Relaxed surfaces of ScAs (Fm-3m)

Miller indices refer to the conventional cell with roughly a = 5.4 Å. A slab's termination, or an adsorbate's site, needn't be the most stable one. Unless it was free, the lattice is the bulk crystal's, which may come from another functional.

A (100) slab (6 As and 6 Sc atoms), relaxed in PBEsol:
12
Lattice="3.8255 0 0 0 3.8255 0 0 0 28.425" pbc="T T F"
As 0 0 7.353
Sc 1.913 1.913 7.554
Sc 0 0 10.138
As 1.913 1.913 10.176
As 0 0 12.843
Sc 1.913 1.913 12.877
Sc 0 0 15.548
As 1.913 1.913 15.582
As 0 0 18.249
Sc 1.913 1.913 18.287
Sc 0 0 20.872
As 1.913 1.913 21.072

A (310) slab (30 As and 30 Sc atoms), relaxed in PBEsol:
60
Lattice="5.41 0 0 0 17.108 0 0 0 27.731" pbc="T T F"
As 2.705 0.131 7.348
Sc 0 0.259 7.621
As 0 11.19 8.16
As 0 2.709 8.272
Sc 2.705 2.578 8.447
Sc 2.705 11.321 8.428
As 2.705 5.155 9.121
As 2.705 13.758 9.087
Sc 0 5.126 9.329
Sc 0 13.608 9.263
As 0 7.685 9.911
Sc 2.705 16.292 9.912
As 0 16.243 9.982
Sc 2.705 7.583 10.133
Sc 0 10.239 10.728
As 2.705 10.23 10.796
Sc 0 1.724 10.901
As 2.705 1.716 10.923
As 0 12.819 11.742
Sc 2.705 12.847 11.708
As 0 4.262 11.801
Sc 2.705 4.263 11.774
Sc 0 6.868 12.549
As 2.705 15.406 12.548
As 2.705 6.833 12.63
Sc 0 15.385 12.599
As 0 9.428 13.375
Sc 2.705 9.427 13.39
As 0 0.848 13.458
Sc 2.705 0.85 13.451
Sc 0 3.404 14.341
Sc 0 11.981 14.279
As 2.705 11.983 14.273
As 2.705 3.403 14.356
As 0 5.998 15.101
Sc 2.705 14.554 15.132
Sc 2.705 5.963 15.182
As 0 14.533 15.183
As 2.705 8.569 15.93
As 2.705 0.012 15.989
Sc 0 8.568 15.957
Sc 0 17.092 16.023
As 0 11.115 16.808
Sc 2.705 11.107 16.83
As 0 2.601 16.935
Sc 2.705 2.592 17.003
Sc 0 5.248 17.598
As 2.705 13.696 17.749
As 2.705 5.146 17.82
Sc 0 13.647 17.818
Sc 2.705 7.705 18.402
Sc 2.705 16.331 18.468
As 0 7.676 18.61
As 0 16.181 18.644
Sc 0 1.51 19.303
Sc 0 10.253 19.284
As 2.705 10.122 19.459
As 2.705 1.641 19.571
Sc 2.705 12.572 20.11
As 0 12.7 20.383

A (110) slab (16 As and 16 Sc atoms), relaxed in PBEsol:
32
Lattice="5.41 0 0 0 7.6509 0 0 0 30.2018" pbc="T T F"
As 2.705 0 7.413
Sc 0 0 7.704
As 0 1.971 9.321
As 0 5.68 9.321
Sc 2.705 1.767 9.418
Sc 2.705 5.884 9.418
Sc 0 3.825 11.233
As 2.705 3.825 11.194
Sc 0 0 11.291
As 2.705 0 11.348
As 0 1.913 13.184
Sc 2.705 1.949 13.196
As 0 5.738 13.184
Sc 2.705 5.702 13.196
Sc 0 0 15.107
As 2.705 0 15.088
Sc 0 3.825 15.095
As 2.705 3.825 15.114
As 0 1.913 17.018
Sc 2.705 1.876 17.006
As 0 5.738 17.018
Sc 2.705 5.775 17.006
Sc 0 3.825 18.911
As 2.705 3.825 18.854
Sc 0 0 18.969
As 2.705 0 19.008
Sc 2.705 2.059 20.784
Sc 2.705 5.592 20.784
As 0 1.854 20.881
As 0 5.796 20.881
Sc 0 3.825 22.498
As 2.705 3.825 22.789
